Relaxed structures from a DFT study of atomic H adsorbed on Mo(110) precovered with 8.0 O per nm²

They can include metastable forms and reference structures, such as a clean host or a free molecule. Learned potentials proposed many of the starting structures, and made any amorphous part.

A slab (Mo64O9), relaxed in rev-vdW-DF2 with the first 32 atoms held:
73
Lattice="10.9074 0 0 -3.6358 10.2836 0 0 0 22.5" pbc="T T F"
Mo 0 0 6
Mo 2.727 0 6
Mo 5.454 0 6
Mo 8.181 0 6
Mo -0.909 2.571 6
Mo 1.818 2.571 6
Mo 4.545 2.571 6
Mo 7.272 2.571 6
Mo -1.818 5.142 6
Mo 0.909 5.142 6
Mo 3.636 5.142 6
Mo 6.363 5.142 6
Mo -2.727 7.713 6
Mo 0 7.713 6
Mo 2.727 7.713 6
Mo 5.454 7.713 6
Mo 0.909 1.285 8.226
Mo 3.636 1.285 8.226
Mo 6.363 1.285 8.226
Mo 9.089 1.285 8.226
Mo 0 3.856 8.226
Mo 2.727 3.856 8.226
Mo 5.454 3.856 8.226
Mo 8.181 3.856 8.226
Mo -0.909 6.427 8.226
Mo 1.818 6.427 8.226
Mo 4.545 6.427 8.226
Mo 7.272 6.427 8.226
Mo -1.818 8.998 8.226
Mo 0.909 8.998 8.226
Mo 3.636 8.998 8.226
Mo 6.363 8.998 8.226
Mo 0.01 0 10.428
Mo 2.709 0.015 10.399
Mo 6.34 5.153 10.428
Mo -0.01 7.732 10.441
Mo 1.81 10.276 10.434
Mo 4.552 10.274 10.439
Mo 1.821 2.554 10.48
Mo 4.529 2.566 10.495
Mo 7.256 2.568 10.488
Mo 9.988 2.571 10.513
Mo 0.915 5.142 10.465
Mo 3.617 5.131 10.495
Mo 9.079 5.161 10.499
Mo -2.728 7.733 10.476
Mo 2.736 7.703 10.516
Mo 5.461 7.719 10.493
Mo -1.841 8.997 12.646
Mo 0.8 9.066 12.569
Mo 0.994 1.238 12.675
Mo 3.717 1.284 12.671
Mo 6.477 1.271 12.677
Mo 9.206 1.251 12.702
Mo 0.009 3.883 12.676
Mo 5.457 3.891 12.668
Mo 8.023 3.947 12.702
Mo -0.909 6.392 12.693
Mo 4.594 6.354 12.701
Mo 7.205 6.38 12.675
Mo 1.7 6.511 12.71
Mo 3.546 9.058 12.701
Mo 6.249 9.06 12.683
Mo 2.58 3.922 12.838
O -0.332 2.233 13.837
O 7.844 2.235 13.847
O 5.099 2.303 13.821
O -2.45 7.44 13.808
O 4.954 8.077 13.845
O 2.098 8.178 13.831
O 2.362 2.23 13.867
O -1.365 4.782 13.852
O 3.097 5.54 13.877

A slab (Mo64O9), relaxed in rev-vdW-DF2 with the first 32 atoms held:
73
Lattice="10.9074 0 0 -3.6358 10.2836 0 0 0 22.5" pbc="T T F"
Mo 0 0 6
Mo 2.727 0 6
Mo 5.454 0 6
Mo 8.181 0 6
Mo -0.909 2.571 6
Mo 1.818 2.571 6
Mo 4.545 2.571 6
Mo 7.272 2.571 6
Mo -1.818 5.142 6
Mo 0.909 5.142 6
Mo 3.636 5.142 6
Mo 6.363 5.142 6
Mo -2.727 7.713 6
Mo 0 7.713 6
Mo 2.727 7.713 6
Mo 5.454 7.713 6
Mo 0.909 1.285 8.226
Mo 3.636 1.285 8.226
Mo 6.363 1.285 8.226
Mo 9.089 1.285 8.226
Mo 0 3.856 8.226
Mo 2.727 3.856 8.226
Mo 5.454 3.856 8.226
Mo 8.181 3.856 8.226
Mo -0.909 6.427 8.226
Mo 1.818 6.427 8.226
Mo 4.545 6.427 8.226
Mo 7.272 6.427 8.226
Mo -1.818 8.998 8.226
Mo 0.909 8.998 8.226
Mo 3.636 8.998 8.226
Mo 6.363 8.998 8.226
Mo 2.719 0.001 10.403
Mo 0.938 5.141 10.445
Mo 6.374 5.148 10.444
Mo -3.628 10.273 10.425
Mo 1.804 10.265 10.435
Mo 4.544 10.277 10.428
Mo 7.267 2.545 10.485
Mo 1.819 2.552 10.489
Mo 4.532 2.566 10.492
Mo 9.99 2.561 10.499
Mo 3.632 5.128 10.497
Mo 9.076 5.137 10.496
Mo -2.728 7.723 10.489
Mo -0.004 7.712 10.462
Mo 2.743 7.701 10.508
Mo 5.455 7.72 10.489
Mo 0.074 3.883 12.64
Mo 5.51 3.896 12.633
Mo -0.838 6.316 12.642
Mo 0.804 9.045 12.586
Mo 1.013 1.209 12.672
Mo 3.733 1.27 12.673
Mo 6.477 1.253 12.676
Mo 9.196 1.257 12.677
Mo 4.634 6.365 12.705
Mo 7.265 6.405 12.695
Mo 1.739 6.497 12.716
Mo -1.864 9.011 12.663
Mo 3.552 9.049 12.684
Mo 6.282 9.007 12.672
Mo 8.071 3.878 12.814
Mo 2.612 3.921 12.874
O -0.325 2.292 13.8
O 5.109 2.304 13.803
O 4.899 8.073 13.847
O 7.696 8.055 13.83
O 2.107 8.151 13.84
O 2.364 2.214 13.864
O 7.841 2.212 13.885
O 3.142 5.518 13.891
O 8.689 5.457 13.877

A slab (Mo64O9), relaxed in rev-vdW-DF2 with the first 32 atoms held:
73
Lattice="10.9074 0 0 -3.6358 10.2836 0 0 0 22.5" pbc="T T F"
Mo 0 0 6
Mo 2.727 0 6
Mo 5.454 0 6
Mo 8.181 0 6
Mo -0.909 2.571 6
Mo 1.818 2.571 6
Mo 4.545 2.571 6
Mo 7.272 2.571 6
Mo -1.818 5.142 6
Mo 0.909 5.142 6
Mo 3.636 5.142 6
Mo 6.363 5.142 6
Mo -2.727 7.713 6
Mo 0 7.713 6
Mo 2.727 7.713 6
Mo 5.454 7.713 6
Mo 0.909 1.285 8.226
Mo 3.636 1.285 8.226
Mo 6.363 1.285 8.226
Mo 9.089 1.285 8.226
Mo 0 3.856 8.226
Mo 2.727 3.856 8.226
Mo 5.454 3.856 8.226
Mo 8.181 3.856 8.226
Mo -0.909 6.427 8.226
Mo 1.818 6.427 8.226
Mo 4.545 6.427 8.226
Mo 7.272 6.427 8.226
Mo -1.818 8.998 8.226
Mo 0.909 8.998 8.226
Mo 3.636 8.998 8.226
Mo 6.363 8.998 8.226
Mo 2.717 0.006 10.436
Mo 5.461 0.002 10.436
Mo 7.271 2.555 10.447
Mo 0.951 5.131 10.446
Mo 6.379 5.135 10.449
Mo 4.563 10.266 10.403
Mo 7.258 10.273 10.431
Mo 1.819 2.538 10.476
Mo -0.902 2.551 10.471
Mo 4.529 2.576 10.51
Mo -1.798 5.12 10.5
Mo 3.647 5.134 10.494
Mo -2.716 7.712 10.513
Mo 0.009 7.717 10.488
Mo 2.741 7.714 10.507
Mo 5.459 7.711 10.486
Mo 6.472 1.208 12.572
Mo 9.107 1.272 12.647
Mo 1.003 1.201 12.673
Mo 3.709 1.24 12.691
Mo 5.601 3.798 12.685
Mo 0.095 3.896 12.652
Mo 8.195 3.897 12.698
Mo 4.714 6.341 12.713
Mo -0.735 6.351 12.717
Mo 1.855 6.391 12.701
Mo 7.297 6.39 12.687
Mo -1.931 9.03 12.705
Mo 0.803 8.985 12.664
Mo 3.541 9.009 12.692
Mo 6.266 9.014 12.679
Mo 2.705 3.896 12.8
O 5.154 2.183 13.812
O 9.751 2.834 13.784
O 2.153 8.047 13.845
O 7.611 8.036 13.844
O 2.302 2.212 13.858
O 3.25 5.442 13.899
O 8.67 5.475 13.869
O -0.571 8.046 13.857
O 4.898 8.047 13.851

A slab (HMo64O9), relaxed in rev-vdW-DF2 with the first 32 atoms held:
74
Lattice="10.9074 0 0 -3.6358 10.2836 0 0 0 20" pbc="T T F"
Mo 0 0 6
Mo 2.727 0 6
Mo 5.454 0 6
Mo 8.181 0 6
Mo -0.909 2.571 6
Mo 1.818 2.571 6
Mo 4.545 2.571 6
Mo 7.272 2.571 6
Mo -1.818 5.142 6
Mo 0.909 5.142 6
Mo 3.636 5.142 6
Mo 6.363 5.142 6
Mo -2.727 7.713 6
Mo 0 7.713 6
Mo 2.727 7.713 6
Mo 5.454 7.713 6
Mo 0.909 1.285 8.226
Mo 3.636 1.285 8.226
Mo 6.363 1.285 8.226
Mo 9.089 1.285 8.226
Mo 0 3.856 8.226
Mo 2.727 3.856 8.226
Mo 5.454 3.856 8.226
Mo 8.181 3.856 8.226
Mo -0.909 6.427 8.226
Mo 1.818 6.427 8.226
Mo 4.545 6.427 8.226
Mo 7.272 6.427 8.226
Mo -1.818 8.998 8.226
Mo 0.909 8.998 8.226
Mo 3.636 8.998 8.226
Mo 6.363 8.998 8.226
Mo 4.538 2.573 10.432
Mo -1.825 5.169 10.444
Mo 0.004 7.716 10.419
Mo 2.726 7.71 10.432
Mo 5.455 7.706 10.424
Mo 8.172 7.711 10.407
Mo -0.904 2.57 10.456
Mo 1.804 2.561 10.497
Mo 7.269 2.582 10.503
Mo 0.917 5.134 10.506
Mo 3.642 5.144 10.489
Mo 6.361 5.163 10.485
Mo -0.919 10.273 10.502
Mo 1.81 10.282 10.492
Mo 4.539 10.282 10.515
Mo 7.276 10.261 10.476
Mo -1.001 6.463 12.606
Mo 3.675 1.305 12.677
Mo 9.115 1.31 12.687
Mo 6.245 1.384 12.716
Mo 2.802 3.755 12.701
Mo 5.37 3.837 12.686
Mo 8.224 3.783 12.672
Mo -0.076 3.897 12.694
Mo 7.217 6.441 12.674
Mo 1.732 6.473 12.681
Mo 4.459 6.476 12.686
Mo -1.727 8.978 12.671
Mo 1.027 8.965 12.687
Mo 3.748 8.969 12.691
Mo 6.461 8.951 12.663
Mo 0.799 1.333 12.814
O 5.865 5.396 13.825
O 0.315 5.548 13.829
O 3.088 5.491 13.826
H 8.539 5.579 13.752
O 2.385 9.945 13.844
O 5.14 9.943 13.829
O -0.352 10.007 13.825
O 7.736 2.244 13.877
O 1.31 2.938 13.878
O -3.079 9.931 13.86

A slab (HMo64O9), relaxed in rev-vdW-DF2 with the first 32 atoms held:
74
Lattice="10.9074 0 0 -3.6358 10.2836 0 0 0 20" pbc="T T F"
Mo 0 0 6
Mo 2.727 0 6
Mo 5.454 0 6
Mo 8.181 0 6
Mo -0.909 2.571 6
Mo 1.818 2.571 6
Mo 4.545 2.571 6
Mo 7.272 2.571 6
Mo -1.818 5.142 6
Mo 0.909 5.142 6
Mo 3.636 5.142 6
Mo 6.363 5.142 6
Mo -2.727 7.713 6
Mo 0 7.713 6
Mo 2.727 7.713 6
Mo 5.454 7.713 6
Mo 0.909 1.285 8.226
Mo 3.636 1.285 8.226
Mo 6.363 1.285 8.226
Mo 9.089 1.285 8.226
Mo 0 3.856 8.226
Mo 2.727 3.856 8.226
Mo 5.454 3.856 8.226
Mo 8.181 3.856 8.226
Mo -0.909 6.427 8.226
Mo 1.818 6.427 8.226
Mo 4.545 6.427 8.226
Mo 7.272 6.427 8.226
Mo -1.818 8.998 8.226
Mo 0.909 8.998 8.226
Mo 3.636 8.998 8.226
Mo 6.363 8.998 8.226
Mo 7.248 2.582 10.422
Mo 0.903 5.159 10.438
Mo -2.72 7.715 10.427
Mo -0.021 7.726 10.405
Mo 2.72 7.704 10.432
Mo 5.461 7.704 10.438
Mo 10.898 0 10.515
Mo 1.824 2.571 10.462
Mo 4.527 2.563 10.496
Mo 9.986 2.59 10.495
Mo 3.639 5.139 10.517
Mo 6.371 5.148 10.492
Mo -1.825 5.162 10.473
Mo -0.907 10.272 10.478
Mo 1.801 10.28 10.49
Mo 4.53 10.282 10.486
Mo 1.727 6.484 12.582
Mo 0.91 1.326 12.674
Mo 6.356 1.313 12.66
Mo 8.929 1.374 12.708
Mo 0 3.83 12.69
Mo 5.509 3.784 12.7
Mo 8.116 3.813 12.671
Mo 2.612 3.939 12.71
Mo -0.947 6.446 12.656
Mo 4.454 6.486 12.703
Mo 7.167 6.5 12.685
Mo -1.756 8.97 12.673
Mo 0.975 9.018 12.673
Mo 3.738 8.981 12.68
Mo 6.465 8.971 12.699
Mo 3.481 1.346 12.841
O -0.468 2.222 13.85
O -1.537 4.847 13.811
O 5.878 5.51 13.84
O 3.03 5.588 13.842
H 0.534 7.26 13.821
O -3.076 9.959 13.836
O 2.383 10.023 13.832
O 5.103 9.954 13.848
O 4.012 2.96 13.872
O -0.382 9.943 13.879

A slab (Mo64O9), relaxed in rev-vdW-DF2 with the first 32 atoms held:
73
Lattice="10.9074 0 0 -3.6358 10.2836 0 0 0 20" pbc="T T F"
Mo 0 0 6
Mo 2.727 0 6
Mo 5.454 0 6
Mo 8.181 0 6
Mo -0.909 2.571 6
Mo 1.818 2.571 6
Mo 4.545 2.571 6
Mo 7.272 2.571 6
Mo -1.818 5.142 6
Mo 0.909 5.142 6
Mo 3.636 5.142 6
Mo 6.363 5.142 6
Mo -2.727 7.713 6
Mo 0 7.713 6
Mo 2.727 7.713 6
Mo 5.454 7.713 6
Mo 0.909 1.285 8.226
Mo 3.636 1.285 8.226
Mo 6.363 1.285 8.226
Mo 9.089 1.285 8.226
Mo 0 3.856 8.226
Mo 2.727 3.856 8.226
Mo 5.454 3.856 8.226
Mo 8.181 3.856 8.226
Mo -0.909 6.427 8.226
Mo 1.818 6.427 8.226
Mo 4.545 6.427 8.226
Mo 7.272 6.427 8.226
Mo -1.818 8.998 8.226
Mo 0.909 8.998 8.226
Mo 3.636 8.998 8.226
Mo 6.363 8.998 8.226
Mo 4.531 2.574 10.426
Mo -1.827 5.167 10.442
Mo -0.004 7.705 10.435
Mo 2.733 7.704 10.442
Mo 5.46 7.707 10.428
Mo 8.174 7.723 10.395
Mo -0.908 2.574 10.465
Mo 1.8 2.557 10.491
Mo 7.262 2.587 10.5
Mo 0.92 5.13 10.513
Mo 3.644 5.146 10.493
Mo 6.362 5.162 10.473
Mo -0.92 10.276 10.496
Mo 1.807 10.277 10.491
Mo 4.539 10.28 10.518
Mo 7.275 10.263 10.479
Mo 7.243 6.441 12.641
Mo -1.014 6.486 12.577
Mo 3.658 1.304 12.67
Mo 9.102 1.304 12.69
Mo 6.231 1.376 12.707
Mo 2.782 3.754 12.696
Mo 5.357 3.821 12.669
Mo 8.199 3.791 12.681
Mo -0.12 3.941 12.713
Mo 1.749 6.479 12.689
Mo 4.472 6.471 12.701
Mo -1.721 8.987 12.674
Mo 1.038 8.979 12.682
Mo 3.759 8.961 12.699
Mo 6.468 8.956 12.665
Mo 0.778 1.35 12.823
O 6.014 5.319 13.803
O 3.104 5.485 13.833
O 0.297 5.593 13.829
O 5.147 9.941 13.839
O -0.346 10.008 13.826
O 7.731 2.241 13.87
O 1.273 2.966 13.874
O -3.073 9.944 13.861
O 2.402 9.941 13.851
